Relaxed structures: F-43m ZnSe(100) on P63/mmc CuAlO2(10-10)

4 cells of ZnSe(100) on 2 of CuAlO2(10-10), with [010] along [1-210]; the film is strained by +0.4% and +0.1% in the plane and −0.2% along its normal. The learned potential PET-MAD placed the film on the substrate, for up to three pairs of terminations. DFT then relaxed up to 6 Å on each side of the interface, with the rest of the substrate held and the rest of the film rigid, and the same atoms of each slab alone.

The interface (32 Al, 32 Cu, 64 O, 28 Se and 28 Zn atoms), relaxed in r2SCAN+rVV10:
184
Lattice="5.667 0 0 0 11.297 0 0 0 51.84" pbc="T T F"
O 0 0.961 6.697
O 2.833 0.961 6.697
Cu 0 2.819 6.668
Cu 2.834 2.819 6.668
O 2.831 4.678 6.699
O 5.665 4.678 6.699
Al 1.416 0.203 7.516
Al 4.25 0.203 7.516
Al 1.415 5.437 7.515
Al 4.249 5.437 7.515
O 2.831 6.596 8.225
O 5.665 6.596 8.225
O 2.833 10.343 8.228
O 5.666 10.343 8.228
Cu 2.831 8.469 8.326
Cu 5.665 8.469 8.326
O 1.417 0.965 9.204
O 4.251 0.965 9.204
Cu 1.416 2.822 9.201
Cu 4.249 2.822 9.201
O 1.416 4.679 9.204
O 4.249 4.679 9.204
Al 2.833 5.67 9.961
Al 5.666 5.67 9.961
Al 0 11.273 9.963
Al 2.833 11.273 9.963
O 1.416 6.624 10.775
O 4.25 6.624 10.775
Cu 1.418 8.472 10.767
Cu 4.251 8.472 10.767
O 1.417 10.319 10.776
O 4.251 10.319 10.776
O 0 0.956 11.607
O 2.834 0.956 11.607
Cu 0.001 2.824 11.604
Cu 2.834 2.824 11.604
O 2.833 4.691 11.607
O 5.666 4.691 11.607
Al 1.417 0 12.424
Al 4.25 0 12.424
Al 1.417 5.649 12.424
Al 4.25 5.649 12.424
O 0 6.611 13.242
O 2.834 6.611 13.242
Cu 0 8.473 13.242
Cu 2.834 8.473 13.242
O 0 10.334 13.242
O 2.834 10.334 13.242
O 1.417 0.963 14.06
O 4.25 0.963 14.06
Cu 1.417 2.824 14.06
Cu 4.25 2.824 14.06
O 1.417 4.686 14.06
O 4.25 4.686 14.06
Al 0 0 14.878
Al 2.834 0 14.878
Al 0 5.649 14.878
Al 2.834 5.649 14.878
O 1.417 6.611 15.696
O 4.25 6.611 15.696
Cu 1.417 8.473 15.696
Cu 4.25 8.473 15.696
O 1.417 10.334 15.696
O 4.25 10.334 15.696
O 0 0.963 16.514
O 2.834 0.963 16.514
Cu 0 2.824 16.514
Cu 2.834 2.824 16.514
O 0 4.686 16.514
O 2.834 4.686 16.514
Al 1.417 0 17.332
Al 4.25 0 17.332
Al 1.417 5.649 17.332
Al 4.25 5.649 17.332
O 0 6.611 18.15
O 2.834 6.611 18.15
Cu 0 8.473 18.15
Cu 2.834 8.473 18.15
O 0 10.334 18.15
O 2.834 10.334 18.15
O 1.417 0.963 18.968
O 4.25 0.963 18.968
Cu 1.417 2.824 18.968
Cu 4.25 2.824 18.968
O 1.417 4.686 18.968
O 4.25 4.686 18.968
Al 0 0 19.786
Al 2.834 0 19.786
Al 0 5.649 19.786
Al 2.834 5.649 19.786
O 1.419 6.606 20.605
O 4.251 6.606 20.607
Cu 1.417 8.473 20.61
Cu 4.251 8.473 20.609
O 1.415 10.339 20.605
O 4.25 10.339 20.607
O 2.83 0.972 21.434
O 5.665 0.975 21.433
Cu 0.001 2.826 21.439
Cu 2.833 2.823 21.439
O 0.004 4.678 21.435
O 2.836 4.674 21.433
Al 1.411 0.021 22.243
Al 4.248 0.019 22.24
Al 1.423 5.628 22.244
Al 4.253 5.63 22.24
O 0.013 6.623 23.013
O 2.833 6.606 23.027
Cu 0 8.483 23.044
Cu 2.835 8.464 23.044
O 0.002 10.341 23.027
O 2.821 10.324 23.013
O 4.236 0.967 23.943
Cu 1.417 2.825 23.88
Cu 4.251 2.826 23.858
O 4.266 4.684 23.944
O 1.419 0.956 23.971
O 1.416 4.694 23.971
Al 2.866 5.775 24.686
Al 5.659 5.829 24.664
Al 2.844 11.119 24.663
Al 5.636 11.174 24.686
O 1.442 6.562 25.544
O 4.255 6.598 25.468
O 1.394 10.388 25.545
O 4.248 10.35 25.467
Cu 1.417 8.475 25.577
Cu 4.251 8.474 25.617
Zn 1.505 5.985 27.565
Zn 1.338 10.973 27.565
Se 5.563 1.458 27.825
Se 2.95 4.206 27.826
Se 5.512 7.374 28.291
Se 3.001 9.589 28.293
Zn 1.423 2.832 29.279
Zn 4.285 0.028 29.459
Zn 4.228 5.638 29.459
Zn 1.423 8.481 29.78
Se 2.828 1.468 30.808
Se 0.02 4.198 30.807
Se 2.857 6.974 31.009
Se 5.657 9.989 31.009
Zn 1.482 0.074 32.319
Zn 4.257 2.833 32.273
Zn 1.365 5.592 32.319
Zn 4.257 8.481 32.325
Se 0.007 1.421 33.716
Se 2.841 4.245 33.716
Se 0.007 7.069 33.716
Se 2.841 9.893 33.716
Zn 4.257 0.009 35.125
Zn 1.424 2.833 35.125
Zn 4.257 5.657 35.125
Zn 1.424 8.481 35.125
Se 2.841 1.421 36.533
Se 0.007 4.245 36.533
Se 2.841 7.069 36.533
Se 0.007 9.893 36.533
Zn 1.424 0.009 37.942
Zn 4.257 2.833 37.942
Zn 1.424 5.657 37.942
Zn 4.257 8.481 37.942
Se 0.007 1.421 39.351
Se 2.841 4.245 39.351
Se 0.007 7.069 39.351
Se 2.841 9.893 39.351
Zn 4.257 0.009 40.76
Zn 1.424 2.833 40.76
Zn 4.257 5.657 40.76
Zn 1.424 8.481 40.76
Se 2.829 1.429 42.167
Se 0.014 4.233 42.168
Se 2.829 7.077 42.167
Se 0.014 9.882 42.168
Zn 1.42 0.008 43.591
Zn 4.252 2.833 43.594
Zn 1.42 5.657 43.591
Zn 4.252 8.481 43.594
Se 5.506 1.254 45.05
Se 3.007 4.417 45.052
Se 5.506 6.903 45.05
Se 3.007 10.065 45.052
Zn 1.423 2.836 45.17
Zn 1.423 8.485 45.17

The strained slab of F-43m ZnSe(100) alone (28 Se and 28 Zn atoms), relaxed in r2SCAN+rVV10:
56
Lattice="5.667 0 0 0 11.297 0 0 0 30.72" pbc="T T F"
Zn 1.424 0.014 6.727
Zn 1.423 5.662 6.728
Se 5.507 1.595 6.845
Se 3.008 4.08 6.845
Se 5.507 7.245 6.846
Se 3.008 9.728 6.843
Zn 4.259 0.011 8.3
Zn 1.426 2.834 8.304
Zn 4.26 5.66 8.3
Zn 1.427 8.484 8.305
Se 2.831 1.411 9.731
Se 0.02 4.259 9.73
Se 2.832 7.059 9.73
Se 0.019 9.908 9.73
Zn 1.426 0.01 11.143
Zn 4.26 2.834 11.123
Zn 1.427 5.659 11.143
Zn 4.26 8.483 11.123
Se 0.007 1.42 12.539
Se 2.84 4.244 12.539
Se 0.007 7.069 12.539
Se 2.84 9.893 12.539
Zn 4.257 0.008 13.947
Zn 1.424 2.832 13.947
Zn 4.257 5.656 13.947
Zn 1.424 8.481 13.947
Se 2.84 1.42 15.356
Se 0.007 4.244 15.356
Se 2.84 7.069 15.356
Se 0.007 9.893 15.356
Zn 1.424 0.008 16.765
Zn 4.257 2.832 16.765
Zn 1.424 5.656 16.765
Zn 4.257 8.481 16.765
Se 0.007 1.42 18.174
Se 2.84 4.244 18.174
Se 0.007 7.069 18.174
Se 2.84 9.893 18.174
Zn 4.257 0.008 19.582
Zn 1.424 2.832 19.582
Zn 4.257 5.656 19.582
Zn 1.424 8.481 19.582
Se 2.829 1.428 20.99
Se 0.013 4.232 20.99
Se 2.829 7.076 20.99
Se 0.013 9.881 20.99
Zn 1.42 0.008 22.414
Zn 4.252 2.832 22.417
Zn 1.42 5.656 22.414
Zn 4.252 8.48 22.417
Se 5.506 1.254 23.873
Se 3.007 4.416 23.874
Se 5.506 6.902 23.873
Se 3.007 10.064 23.874
Zn 1.423 2.836 23.993
Zn 1.423 8.484 23.993

The interface (32 Al, 32 Cu, 64 O, 28 Se and 28 Zn atoms), relaxed in r2SCAN+rVV10:
184
Lattice="5.667 0 0 0 11.297 0 0 0 53.76" pbc="T T F"
O 0 0.961 7.013
O 2.833 0.961 7.013
Cu 0 2.819 6.984
Cu 2.834 2.819 6.984
O 2.831 4.678 7.014
O 5.665 4.678 7.014
Al 1.416 0.203 7.831
Al 4.25 0.203 7.831
Al 1.415 5.437 7.83
Al 4.249 5.437 7.83
O 2.831 6.596 8.54
O 5.665 6.596 8.54
O 2.833 10.343 8.543
O 5.666 10.343 8.543
Cu 2.831 8.469 8.641
Cu 5.665 8.469 8.641
O 1.417 0.965 9.519
O 4.251 0.965 9.519
Cu 1.416 2.822 9.517
Cu 4.249 2.822 9.517
O 1.416 4.679 9.519
O 4.249 4.679 9.519
Al 2.833 5.67 10.277
Al 5.666 5.67 10.277
Al 0 11.273 10.278
Al 2.833 11.273 10.278
O 1.416 6.624 11.09
O 4.25 6.624 11.09
Cu 1.418 8.472 11.082
Cu 4.251 8.472 11.082
O 1.417 10.319 11.091
O 4.251 10.319 11.091
O 0 0.956 11.923
O 2.834 0.956 11.923
Cu 0.001 2.824 11.919
Cu 2.834 2.824 11.919
O 2.833 4.691 11.922
O 5.666 4.691 11.922
Al 1.417 0 12.74
Al 4.25 0 12.74
Al 1.417 5.649 12.74
Al 4.25 5.649 12.74
O 0 6.611 13.558
O 2.834 6.611 13.558
Cu 0 8.473 13.558
Cu 2.834 8.473 13.558
O 0 10.334 13.558
O 2.834 10.334 13.558
O 1.417 0.963 14.376
O 4.25 0.963 14.376
Cu 1.417 2.824 14.376
Cu 4.25 2.824 14.376
O 1.417 4.686 14.376
O 4.25 4.686 14.376
Al 0 0 15.193
Al 2.834 0 15.193
Al 0 5.649 15.193
Al 2.834 5.649 15.193
O 1.417 6.611 16.012
O 4.25 6.611 16.012
Cu 1.417 8.473 16.012
Cu 4.25 8.473 16.012
O 1.417 10.334 16.012
O 4.25 10.334 16.012
O 0 0.963 16.829
O 2.834 0.963 16.829
Cu 0 2.824 16.829
Cu 2.834 2.824 16.829
O 0 4.686 16.829
O 2.834 4.686 16.829
Al 1.417 0 17.647
Al 4.25 0 17.647
Al 1.417 5.649 17.647
Al 4.25 5.649 17.647
O 0 6.611 18.465
O 2.834 6.611 18.465
Cu 0 8.473 18.465
Cu 2.834 8.473 18.465
O 0 10.334 18.465
O 2.834 10.334 18.465
O 1.417 0.963 19.283
O 4.25 0.963 19.283
Cu 1.417 2.824 19.283
Cu 4.25 2.824 19.283
O 1.417 4.686 19.283
O 4.25 4.686 19.283
Al 0 0 20.101
Al 2.834 0 20.101
Al 0 5.649 20.101
Al 2.834 5.649 20.101
O 1.424 6.607 20.92
O 4.248 6.611 20.919
Cu 1.426 8.471 20.917
Cu 4.242 8.475 20.917
O 1.419 10.336 20.921
O 4.244 10.34 20.922
O 5.665 0.972 21.744
O 0.002 4.68 21.745
O 2.826 0.974 21.75
Cu 0 2.826 21.75
Cu 2.834 2.826 21.758
O 2.841 4.677 21.751
Al 1.418 0.01 22.56
Al 4.236 0.024 22.559
Al 1.432 5.629 22.56
Al 4.249 5.643 22.56
O 0.011 6.632 23.307
Cu 0.001 8.476 23.277
O 5.656 10.319 23.309
O 2.839 6.606 23.379
Cu 2.834 8.476 23.359
O 2.828 10.346 23.381
O 4.266 0.977 24.243
Cu 1.379 2.808 24.178
Cu 4.288 2.848 24.178
O 1.401 4.678 24.245
O 1.372 0.926 24.262
O 4.295 4.73 24.264
Al 0.023 5.832 24.949
Al 5.644 11.122 24.949
Al 2.826 5.704 25.075
Al 2.841 11.251 25.075
Cu 1.371 8.4 25.743
Cu 4.296 8.557 25.743
O 1.4 6.582 25.818
O 4.303 6.724 25.808
O 1.364 10.232 25.811
O 4.267 10.374 25.821
Se 2.392 1.285 27.162
Se 3.27 4.383 27.169
Zn 3.936 6.592 27.841
Zn 1.725 10.376 27.842
Zn 4.023 1.395 28.778
Zn 1.635 4.281 28.78
Se 2.829 8.485 29.19
Se 5.635 5.749 29.6
Se 0.022 11.223 29.598
Se 2.828 2.836 30.284
Zn 1.452 7.228 30.878
Zn 4.205 9.744 30.877
Zn 1.294 1.233 31.239
Zn 4.361 4.439 31.238
Se 5.661 8.486 32.403
Se 5.662 2.837 32.542
Se 2.767 5.798 32.46
Se 2.89 11.172 32.46
Zn 4.245 1.425 33.873
Zn 1.412 4.249 33.873
Zn 4.245 7.073 33.873
Zn 1.412 9.897 33.873
Se 5.662 0.013 35.281
Se 2.828 2.837 35.281
Se 5.662 5.661 35.281
Se 2.828 8.485 35.281
Zn 1.412 1.425 36.69
Zn 4.245 4.249 36.69
Zn 1.412 7.073 36.69
Zn 4.245 9.897 36.69
Se 2.828 0.013 38.099
Se 5.662 2.837 38.099
Se 2.828 5.661 38.099
Se 5.662 8.485 38.099
Zn 4.245 1.425 39.508
Zn 1.412 4.249 39.508
Zn 4.245 7.073 39.508
Zn 1.412 9.897 39.508
Se 5.662 0.013 40.916
Se 2.828 2.837 40.916
Se 5.662 5.661 40.916
Se 2.828 8.485 40.916
Zn 1.395 1.412 42.319
Zn 4.258 4.265 42.318
Zn 1.395 7.06 42.319
Zn 4.258 9.913 42.318
Se 2.828 0.014 43.744
Se 5.661 2.839 43.746
Se 2.828 5.663 43.744
Se 5.661 8.488 43.746
Zn 3.896 1.778 45.06
Zn 1.761 3.905 45.061
Zn 3.896 7.426 45.06
Zn 1.761 9.553 45.061
Se 2.819 2.83 46.782
Se 2.819 8.479 46.782

The strained slab of F-43m ZnSe(100) alone (28 Se and 28 Zn atoms), relaxed in r2SCAN+rVV10:
56
Lattice="5.667 0 0 0 11.297 0 0 0 33.6" pbc="T T F"
Se 2.829 0.019 6.709
Se 2.83 5.672 6.71
Zn 3.894 1.078 8.434
Zn 1.764 4.607 8.433
Zn 3.895 6.728 8.436
Zn 1.764 10.255 8.432
Se 5.662 0.015 9.747
Se 2.825 2.84 9.75
Se 5.662 5.664 9.75
Se 2.825 8.489 9.75
Zn 1.39 1.445 11.175
Zn 4.265 4.229 11.173
Zn 1.391 7.095 11.176
Zn 4.265 9.878 11.172
Se 2.828 0.013 12.563
Se 5.661 2.837 12.593
Se 2.828 5.661 12.563
Se 5.66 8.486 12.592
Zn 4.243 1.425 13.981
Zn 1.41 4.25 13.981
Zn 4.243 7.074 13.981
Zn 1.41 9.898 13.981
Se 5.66 0.013 15.39
Se 2.827 2.838 15.39
Se 5.66 5.662 15.39
Se 2.827 8.486 15.39
Zn 1.41 1.425 16.799
Zn 4.243 4.25 16.799
Zn 1.41 7.074 16.799
Zn 4.243 9.898 16.799
Se 2.827 0.013 18.208
Se 5.66 2.838 18.208
Se 2.827 5.662 18.208
Se 5.66 8.486 18.208
Zn 4.243 1.425 19.616
Zn 1.41 4.25 19.616
Zn 4.243 7.074 19.616
Zn 1.41 9.898 19.616
Se 5.66 0.013 21.025
Se 2.827 2.838 21.025
Se 5.66 5.662 21.025
Se 2.827 8.486 21.025
Zn 1.393 1.412 22.428
Zn 4.256 4.266 22.427
Zn 1.393 7.061 22.428
Zn 4.256 9.914 22.427
Se 2.827 0.015 23.852
Se 5.659 2.84 23.855
Se 2.827 5.664 23.852
Se 5.659 8.489 23.855
Zn 3.895 1.779 25.168
Zn 1.76 3.905 25.169
Zn 3.895 7.427 25.168
Zn 1.76 9.554 25.169
Se 2.817 2.831 26.891
Se 2.817 8.479 26.891
